Relaxed structures from a DFT study of Ir(cyclo[CH2CHCHCHCHCH])(MeCp) adsorbed on Ir(211)

They can include metastable forms and reference structures, such as a clean host or a free molecule. Learned potentials proposed many of the starting structures, and made any amorphous part.

A slab (C12H14Ir121), relaxed in rev-vdW-DF2 with the first 60 atoms held:
147
Lattice="13.643 0 0 -2.7286 13.3674 0 0 0 25" pbc="T T F"
Ir 6.822 0 6
Ir -0.273 1.337 6
Ir 6.276 2.674 6
Ir -0.819 4.01 6
Ir 5.73 5.347 6
Ir -1.364 6.684 6
Ir 5.184 8.02 6
Ir -1.91 9.357 6
Ir 4.639 10.694 6
Ir -2.456 12.031 6
Ir 2.183 0.446 6.788
Ir 8.732 1.782 6.788
Ir 1.637 3.119 6.788
Ir 8.186 4.456 6.788
Ir 1.091 5.792 6.788
Ir 7.64 7.129 6.788
Ir 0.546 8.466 6.788
Ir 7.094 9.803 6.788
Ir 0 11.139 6.788
Ir 6.549 12.476 6.788
Ir 11.187 0.891 7.575
Ir 4.093 2.228 7.575
Ir 10.642 3.565 7.575
Ir 3.547 4.901 7.575
Ir 10.096 6.238 7.575
Ir 3.002 7.575 7.575
Ir 9.55 8.912 7.575
Ir 2.456 10.248 7.575
Ir 9.004 11.585 7.575
Ir 1.91 12.922 7.575
Ir 0 0 8.363
Ir 6.549 1.337 8.363
Ir -0.546 2.674 8.363
Ir 6.003 4.01 8.363
Ir -1.091 5.347 8.363
Ir 5.457 6.684 8.363
Ir -1.637 8.02 8.363
Ir 4.912 9.357 8.363
Ir -2.183 10.694 8.363
Ir 4.366 12.031 8.363
Ir 9.004 0.446 9.151
Ir 1.91 1.782 9.151
Ir 8.459 3.119 9.151
Ir 1.364 4.456 9.151
Ir 7.913 5.792 9.151
Ir 0.819 7.129 9.151
Ir 7.367 8.466 9.151
Ir 0.273 9.803 9.151
Ir 6.822 11.139 9.151
Ir -0.273 12.476 9.151
Ir 4.366 0.891 9.938
Ir 10.914 2.228 9.938
Ir 3.82 3.565 9.938
Ir 10.369 4.901 9.938
Ir 3.274 6.238 9.938
Ir 9.823 7.575 9.938
Ir 2.729 8.912 9.938
Ir 9.277 10.248 9.938
Ir 2.183 11.585 9.938
Ir 8.732 12.922 9.938
Ir 13.342 1.333 10.719
Ir 6.245 2.667 10.726
Ir 12.794 4.008 10.713
Ir 5.704 5.342 10.72
Ir 12.251 6.676 10.714
Ir 5.16 8.018 10.721
Ir 11.707 9.35 10.713
Ir 4.613 10.69 10.724
Ir 11.161 12.028 10.723
Ir 4.079 13.362 10.719
Ir 1.057 5.785 11.448
Ir 2.158 0.441 11.459
Ir 8.702 1.773 11.456
Ir 1.605 3.109 11.454
Ir 8.147 4.448 11.454
Ir 7.605 7.128 11.46
Ir 0.512 8.46 11.454
Ir 7.067 9.803 11.465
Ir -0.031 11.137 11.466
Ir 6.53 12.47 11.46
Ir 11.191 0.863 12.297
Ir 4.107 2.203 12.304
Ir 10.64 3.552 12.266
Ir 3.557 4.891 12.258
Ir 10.094 6.248 12.261
Ir 3.007 7.589 12.258
Ir 9.545 8.926 12.274
Ir 2.463 10.275 12.29
Ir 9.001 11.58 12.271
Ir 1.914 12.918 12.297
Ir 13.634 0.02 13.114
Ir 6.536 1.336 13.134
Ir 13.087 2.674 13.122
Ir 5.996 4.004 13.146
Ir 12.541 5.342 13.134
Ir 5.449 6.685 13.14
Ir 11.995 8.01 13.128
Ir 11.459 10.66 13.135
Ir 4.381 12.045 13.139
Ir 4.924 9.367 13.152
Ir 8.979 0.457 13.777
Ir 1.867 1.831 13.77
Ir 8.427 3.123 13.781
Ir 1.328 4.461 13.776
Ir 7.884 5.793 13.78
Ir 0.789 7.106 13.775
Ir 7.363 8.469 13.786
Ir 0.258 9.747 13.772
Ir 6.803 11.134 13.772
Ir -0.329 12.423 13.776
Ir 10.811 2.253 14.502
Ir 3.702 3.584 14.507
Ir 10.256 4.891 14.496
Ir 3.168 6.213 14.496
Ir 9.73 7.536 14.507
Ir 2.639 8.836 14.491
Ir 4.171 0.842 14.586
Ir 9.275 10.245 14.606
Ir 2.107 11.522 14.575
Ir 8.658 12.948 14.661
Ir -2.346 12.159 15.395
C 3.101 0.42 16.497
C 8.029 11.937 16.54
C 4.533 0.324 16.649
H -0.376 10.414 16.614
C 1.618 11.196 16.646
H 6.941 11.871 16.613
C 2.435 12.371 16.601
C 8.901 10.737 16.659
C -0.557 12.607 16.698
H 2.654 1.375 16.789
H 3.504 12.311 16.823
C 8.772 13.133 16.841
H 2.107 10.274 16.984
C 0.161 11.283 17.035
H 5.09 1.147 17.106
H 9.868 1.149 17.142
H 11.484 1.916 17.113
H 8.493 9.84 17.14
C 10.214 11.263 17.113
C 10.147 12.698 17.187
C 10.92 1.02 17.433
H -1.133 12.898 17.587
H 10.923 10.639 17.661
H 10.749 13.314 17.857
H 0.117 11.149 18.137
H 10.972 0.981 18.537

A slab (C12H14Ir121), relaxed in rev-vdW-DF2 with the first 60 atoms held:
147
Lattice="13.643 0 0 -2.7286 13.3674 0 0 0 25" pbc="T T F"
Ir 6.822 0 6
Ir -0.273 1.337 6
Ir 6.276 2.674 6
Ir -0.819 4.01 6
Ir 5.73 5.347 6
Ir -1.364 6.684 6
Ir 5.184 8.02 6
Ir -1.91 9.357 6
Ir 4.639 10.694 6
Ir -2.456 12.031 6
Ir 2.183 0.446 6.788
Ir 8.732 1.782 6.788
Ir 1.637 3.119 6.788
Ir 8.186 4.456 6.788
Ir 1.091 5.792 6.788
Ir 7.64 7.129 6.788
Ir 0.546 8.466 6.788
Ir 7.094 9.803 6.788
Ir 0 11.139 6.788
Ir 6.549 12.476 6.788
Ir 11.187 0.891 7.575
Ir 4.093 2.228 7.575
Ir 10.642 3.565 7.575
Ir 3.547 4.901 7.575
Ir 10.096 6.238 7.575
Ir 3.002 7.575 7.575
Ir 9.55 8.912 7.575
Ir 2.456 10.248 7.575
Ir 9.004 11.585 7.575
Ir 1.91 12.922 7.575
Ir 0 0 8.363
Ir 6.549 1.337 8.363
Ir -0.546 2.674 8.363
Ir 6.003 4.01 8.363
Ir -1.091 5.347 8.363
Ir 5.457 6.684 8.363
Ir -1.637 8.02 8.363
Ir 4.912 9.357 8.363
Ir -2.183 10.694 8.363
Ir 4.366 12.031 8.363
Ir 9.004 0.446 9.151
Ir 1.91 1.782 9.151
Ir 8.459 3.119 9.151
Ir 1.364 4.456 9.151
Ir 7.913 5.792 9.151
Ir 0.819 7.129 9.151
Ir 7.367 8.466 9.151
Ir 0.273 9.803 9.151
Ir 6.822 11.139 9.151
Ir -0.273 12.476 9.151
Ir 4.366 0.891 9.938
Ir 10.914 2.228 9.938
Ir 3.82 3.565 9.938
Ir 10.369 4.901 9.938
Ir 3.274 6.238 9.938
Ir 9.823 7.575 9.938
Ir 2.729 8.912 9.938
Ir 9.277 10.248 9.938
Ir 2.183 11.585 9.938
Ir 8.732 12.922 9.938
Ir 13.346 1.33 10.713
Ir 6.251 2.668 10.716
Ir 12.8 4.006 10.717
Ir 5.703 5.343 10.719
Ir 12.253 6.681 10.716
Ir 5.161 8.021 10.729
Ir 11.715 9.354 10.714
Ir 4.613 10.693 10.718
Ir 11.167 12.027 10.712
Ir 4.068 13.36 10.715
Ir 2.151 0.437 11.452
Ir 8.697 1.766 11.45
Ir 1.607 3.114 11.451
Ir 8.151 4.45 11.453
Ir 1.065 5.788 11.456
Ir 7.606 7.134 11.482
Ir 0.523 8.457 11.452
Ir 7.062 9.791 11.503
Ir -0.026 11.128 11.455
Ir 6.512 12.456 11.476
Ir 10.646 3.561 12.248
Ir 8.996 11.586 12.245
Ir 11.194 0.865 12.269
Ir 4.1 2.239 12.264
Ir 3.547 4.934 12.303
Ir 10.097 6.255 12.268
Ir 3 7.565 12.284
Ir 9.525 8.928 12.281
Ir 2.464 10.22 12.299
Ir 1.921 12.913 12.267
Ir 6.542 1.335 13.139
Ir 13.081 2.661 13.134
Ir 5.998 4.012 13.132
Ir 12.547 5.341 13.144
Ir -1.634 8.035 13.143
Ir 4.898 9.401 13.089
Ir 11.441 10.699 13.121
Ir 4.366 12.025 13.124
Ir -2.725 13.359 13.132
Ir 5.479 6.651 13.157
Ir 0.757 7.119 13.741
Ir 8.97 0.451 13.778
Ir 1.878 1.772 13.775
Ir 8.439 3.101 13.778
Ir 1.321 4.415 13.758
Ir 7.929 5.742 13.783
Ir 0.235 9.813 13.763
Ir -0.301 12.475 13.774
Ir 6.816 11.126 13.882
Ir 7.387 8.404 14.016
Ir 4.251 0.871 14.498
Ir 10.816 2.213 14.495
Ir 3.703 3.509 14.507
Ir 10.297 4.846 14.499
Ir 9.826 7.499 14.505
Ir 2.06 11.594 14.511
Ir 8.655 12.977 14.508
Ir 9.298 10.265 14.556
Ir 3.156 6.178 14.654
Ir 2.59 8.922 14.678
Ir 5.04 8.121 15.28
C 6.754 10.737 16.02
C 7.389 8.305 16.201
C 8.19 11.019 16.331
C 6.327 9.345 16.44
H 6.086 11.52 16.407
C 2.029 6.587 16.481
H 7.071 7.29 16.515
C 1.691 8.039 16.494
H 9.524 7.855 16.567
H 0.668 8.389 16.644
H 8.422 12.063 16.639
H 1.274 5.82 16.657
C 9.168 10.008 16.655
C 3.414 6.46 16.846
C 8.718 8.597 16.893
C 2.85 8.782 16.907
C 3.971 7.813 17.082
H 10.071 10.332 17.184
H 3.86 5.564 17.277
H 1.948 10.697 17.333
H 3.727 10.695 17.405
H 5.94 9.379 17.476
C 2.827 10.102 17.622
H 4.637 7.953 17.942
H 8.614 8.378 17.98
H 2.786 9.932 18.713

A slab (C12H14Ir121), relaxed in rev-vdW-DF2 with the first 60 atoms held:
147
Lattice="13.643 0 0 -2.7286 13.3674 0 0 0 25" pbc="T T F"
Ir 6.822 0 6
Ir -0.273 1.337 6
Ir 6.276 2.674 6
Ir -0.819 4.01 6
Ir 5.73 5.347 6
Ir -1.364 6.684 6
Ir 5.184 8.02 6
Ir -1.91 9.357 6
Ir 4.639 10.694 6
Ir -2.456 12.031 6
Ir 2.183 0.446 6.788
Ir 8.732 1.782 6.788
Ir 1.637 3.119 6.788
Ir 8.186 4.456 6.788
Ir 1.091 5.792 6.788
Ir 7.64 7.129 6.788
Ir 0.546 8.466 6.788
Ir 7.094 9.803 6.788
Ir 0 11.139 6.788
Ir 6.549 12.476 6.788
Ir 11.187 0.891 7.575
Ir 4.093 2.228 7.575
Ir 10.642 3.565 7.575
Ir 3.547 4.901 7.575
Ir 10.096 6.238 7.575
Ir 3.002 7.575 7.575
Ir 9.55 8.912 7.575
Ir 2.456 10.248 7.575
Ir 9.004 11.585 7.575
Ir 1.91 12.922 7.575
Ir 0 0 8.363
Ir 6.549 1.337 8.363
Ir -0.546 2.674 8.363
Ir 6.003 4.01 8.363
Ir -1.091 5.347 8.363
Ir 5.457 6.684 8.363
Ir -1.637 8.02 8.363
Ir 4.912 9.357 8.363
Ir -2.183 10.694 8.363
Ir 4.366 12.031 8.363
Ir 9.004 0.446 9.151
Ir 1.91 1.782 9.151
Ir 8.459 3.119 9.151
Ir 1.364 4.456 9.151
Ir 7.913 5.792 9.151
Ir 0.819 7.129 9.151
Ir 7.367 8.466 9.151
Ir 0.273 9.803 9.151
Ir 6.822 11.139 9.151
Ir -0.273 12.476 9.151
Ir 4.366 0.891 9.938
Ir 10.914 2.228 9.938
Ir 3.82 3.565 9.938
Ir 10.369 4.901 9.938
Ir 3.274 6.238 9.938
Ir 9.823 7.575 9.938
Ir 2.729 8.912 9.938
Ir 9.277 10.248 9.938
Ir 2.183 11.585 9.938
Ir 8.732 12.922 9.938
Ir 13.341 1.329 10.727
Ir 6.25 2.669 10.717
Ir 12.796 4.006 10.713
Ir 5.705 5.341 10.716
Ir 12.253 6.678 10.713
Ir 5.16 8.017 10.717
Ir 11.706 9.351 10.72
Ir 4.613 10.689 10.718
Ir 11.165 12.026 10.724
Ir 4.072 13.363 10.72
Ir 1.055 5.785 11.45
Ir 2.156 0.43 11.48
Ir 8.711 1.772 11.452
Ir 1.605 3.106 11.457
Ir 8.15 4.448 11.452
Ir 7.608 7.128 11.455
Ir 0.511 8.468 11.461
Ir 7.07 9.801 11.455
Ir -0.028 11.147 11.486
Ir 6.53 12.468 11.454
Ir 3.553 4.893 12.249
Ir 11.197 0.862 12.304
Ir 4.107 2.209 12.278
Ir 10.649 3.557 12.264
Ir 10.099 6.25 12.263
Ir 3.001 7.588 12.251
Ir 9.547 8.941 12.296
Ir 2.458 10.275 12.281
Ir 8.998 11.583 12.281
Ir 1.89 12.913 12.295
Ir 0.006 0.043 13.125
Ir 6.546 1.344 13.117
Ir 13.089 2.676 13.125
Ir 6.001 4.004 13.141
Ir 12.542 5.347 13.135
Ir 5.437 6.67 13.134
Ir 11.998 8.018 13.124
Ir 4.913 9.358 13.146
Ir -2.161 10.661 13.11
Ir 4.379 12.045 13.124
Ir 6.766 11.126 13.746
Ir 8.973 0.457 13.767
Ir 1.896 1.835 13.777
Ir 8.43 3.118 13.776
Ir 1.332 4.463 13.778
Ir 7.879 5.785 13.775
Ir 0.79 7.113 13.779
Ir 7.336 8.44 13.763
Ir 0.279 9.76 13.788
Ir -0.309 12.459 14.074
Ir 4.316 0.922 14.544
Ir 10.796 2.239 14.511
Ir 3.72 3.602 14.494
Ir 10.254 4.882 14.496
Ir 3.174 6.218 14.492
Ir 9.711 7.52 14.507
Ir 2.654 8.836 14.49
Ir 2.186 11.516 14.571
Ir 9.18 10.187 14.666
Ir 8.61 12.94 14.681
Ir 11.053 11.974 15.26
C -0.191 12.772 16.25
C 3.45 0.582 16.457
C 8.045 10.634 16.506
C 7.762 12.096 16.521
C 2.664 12.372 16.546
C 4.867 0.37 16.589
H -1.203 13.073 16.618
H 7.262 9.893 16.667
H -0.303 10.648 16.744
C 1.761 11.262 16.665
H 3.732 12.233 16.736
H 6.758 12.482 16.705
H 3.014 1.494 16.873
C 9.421 10.445 16.869
C 8.959 12.796 16.908
H 5.496 1.153 17.019
C 0.311 11.531 16.987
H 2.17 10.325 17.056
C 10.041 11.779 17.077
H 10.877 1.382 17.345
H 9.831 9.533 17.3
H 12.654 1.311 17.36
C 11.74 0.754 17.612
H 10.755 11.909 17.902
H 0.214 11.706 18.082
H 11.727 0.595 18.705
